Relaxed structures: Fm-3m NbN(100) on Fm-3m Li2Te(110)

6 cells of NbN(100) on 2 of Li2Te(110), with [011] along [001]; the film is strained by +4.1% and −1.8% in the plane and −0.1% along its normal. The learned potential PET-MAD placed the film on the substrate, for up to three pairs of terminations. DFT then relaxed up to 6 Å on each side of the interface, with the rest of the substrate held and the rest of the film rigid, and the same atoms of each slab alone.

The interface (32 Li, 36 N, 36 Nb and 16 Te atoms), relaxed in r2SCAN+rVV10:
120
Lattice="0 6.484 0 -9.1698 0 0 0 0 43.2" pbc="T T F"
Te -6.869 3.242 6.867
Te -2.284 3.242 6.867
Li -9.161 1.809 7.04
Li -4.576 1.809 7.04
Li -9.163 4.674 7.042
Li -4.578 4.674 7.042
Te -9.167 0 9.128
Te -4.582 0 9.128
Li -6.876 1.647 9.145
Li -2.291 1.647 9.145
Li -6.877 4.837 9.141
Li -2.292 4.837 9.141
Li -4.585 1.621 11.435
Li 0 1.621 11.435
Te -6.877 3.242 11.435
Te -2.292 3.242 11.435
Li -4.585 4.863 11.435
Li 0 4.863 11.435
Te -4.585 0 13.728
Te 0 0 13.728
Li -6.877 1.621 13.728
Li -2.292 1.621 13.728
Li -6.877 4.863 13.728
Li -2.292 4.863 13.728
Li -4.585 1.621 16.02
Li 0 1.621 16.02
Te -6.877 3.242 16.02
Te -2.292 3.242 16.02
Li -4.585 4.863 16.02
Li 0 4.863 16.02
Te -4.585 0 18.312
Te 0 0 18.312
Li -6.877 1.621 18.312
Li -2.292 1.621 18.312
Li -6.877 4.863 18.312
Li -2.292 4.863 18.312
Li -4.583 1.768 20.425
Li -4.583 4.755 20.453
Li 0 1.664 20.607
Li 0 4.82 20.604
Te -6.891 3.244 20.702
Te -2.277 3.245 20.701
Te -4.581 0.053 22.408
Te 0 6.473 22.765
Li -6.567 4.897 23.041
Li -2.599 4.894 23.044
Li -6.695 1.494 23.057
Li -2.472 1.499 23.063
N -6.115 4.84 25.098
N -3.047 4.833 25.107
N -6.183 1.537 25.187
N -2.979 1.545 25.187
N -9.166 4.506 25.309
Nb -4.578 0.107 25.351
Nb -7.508 3.181 25.54
Nb -4.592 3.248 25.462
Nb -1.648 3.184 25.54
Nb -7.828 6.271 25.461
Nb -1.337 6.278 25.462
N -9.16 1.557 25.59
Nb -5.938 1.406 27.447
Nb -3.225 1.405 27.442
Nb -6.234 4.704 27.361
Nb -2.908 4.697 27.37
N -4.576 3.21 27.538
N -4.576 6.165 27.527
N -7.618 3.018 27.612
N -1.539 2.996 27.61
Nb -0.017 4.697 27.551
N -7.616 6.398 27.598
N -1.544 6.416 27.602
Nb -9.155 1.483 27.66
N -6.151 4.861 29.65
N -6.069 1.455 29.706
N -3.089 1.457 29.707
N -9.161 4.693 29.745
N -3.002 4.851 29.654
Nb -7.805 0.015 29.769
Nb -1.346 0.013 29.77
N -9.16 1.766 29.817
Nb -7.453 3.21 29.827
Nb -4.585 3.216 29.77
Nb -1.689 3.203 29.822
Nb -4.574 6.235 29.78
Nb -9.163 1.392 31.926
Nb -6.107 1.392 31.926
Nb -3.05 1.392 31.926
N -7.635 3.013 31.926
N -4.579 3.013 31.926
N -1.522 3.013 31.926
Nb -9.163 4.634 31.926
Nb -6.107 4.634 31.926
Nb -3.05 4.634 31.926
N -7.635 6.255 31.926
N -4.579 6.255 31.926
N -1.522 6.255 31.926
N -9.16 1.4 34.084
N -6.103 1.4 34.084
N -3.046 1.4 34.084
N -9.16 4.642 34.084
N -6.103 4.642 34.084
N -3.046 4.642 34.084
Nb -7.633 3.02 34.254
Nb -4.576 3.02 34.254
Nb -1.519 3.02 34.254
Nb -7.633 6.262 34.254
Nb -4.576 6.262 34.254
Nb -1.519 6.262 34.254
Nb -9.156 1.396 36.178
Nb -6.099 1.396 36.178
Nb -3.043 1.396 36.178
Nb -9.156 4.638 36.178
Nb -6.099 4.638 36.178
Nb -3.043 4.638 36.178
N -7.626 3.019 36.443
N -4.569 3.019 36.443
N -1.513 3.019 36.443
N -7.626 6.261 36.443
N -4.569 6.261 36.443
N -1.513 6.261 36.443

The strained slab of Fm-3m NbN(100) alone (36 N and 36 Nb atoms), relaxed in r2SCAN+rVV10:
72
Lattice="0 6.484 0 -9.1698 0 0 0 0 25.6" pbc="T T F"
N -6.132 4.893 7.143
N -6.181 1.555 7.195
N -3.112 1.613 7.179
N -0.057 4.779 7.222
N -0.009 1.564 7.259
N -3.106 4.785 7.255
Nb -4.571 0.02 7.489
Nb -1.559 3.116 7.506
Nb -4.712 3.244 7.495
Nb -7.593 3.258 7.505
Nb -7.718 6.391 7.499
Nb -1.593 6.459 7.525
Nb -6.192 4.688 9.425
Nb -9.121 1.435 9.505
Nb -6.126 1.399 9.47
Nb -3.232 1.407 9.459
Nb -2.944 4.642 9.482
Nb -0.188 4.637 9.496
N -1.585 2.907 9.573
N -7.698 3.083 9.584
N -4.618 3.126 9.569
N -7.708 6.242 9.572
N -4.618 6.193 9.556
N -1.579 6.403 9.598
N -6.158 1.477 11.698
N -3.121 1.579 11.67
N -0.029 1.71 11.697
N -0.043 4.717 11.703
N -3.097 4.839 11.683
N -6.172 4.93 11.651
Nb -1.469 0.019 11.783
Nb -7.513 3.23 11.799
Nb -1.659 3.203 11.781
Nb -4.72 3.255 11.79
Nb -4.566 6.437 11.789
Nb -7.842 6.468 11.778
Nb -6.16 1.298 13.895
Nb -3.103 1.298 13.895
Nb -0.047 1.298 13.895
N -7.688 2.92 13.895
N -4.631 2.92 13.895
N -1.575 2.92 13.895
Nb -6.16 4.54 13.895
Nb -3.103 4.54 13.895
Nb -0.047 4.54 13.895
N -7.688 6.162 13.895
N -4.631 6.162 13.895
N -1.575 6.162 13.895
N -6.156 1.306 16.053
N -3.099 1.306 16.053
N -0.043 1.306 16.053
N -6.156 4.548 16.053
N -3.099 4.548 16.053
N -0.043 4.548 16.053
Nb -7.685 2.926 16.223
Nb -4.629 2.926 16.223
Nb -1.572 2.926 16.223
Nb -7.685 6.168 16.223
Nb -4.629 6.168 16.223
Nb -1.572 6.168 16.223
Nb -6.152 1.303 18.147
Nb -3.096 1.303 18.147
Nb -0.039 1.303 18.147
Nb -6.152 4.545 18.147
Nb -3.096 4.545 18.147
Nb -0.039 4.545 18.147
N -7.679 2.925 18.411
N -4.622 2.925 18.411
N -1.566 2.925 18.411
N -7.679 6.167 18.411
N -4.622 6.167 18.411
N -1.566 6.167 18.411
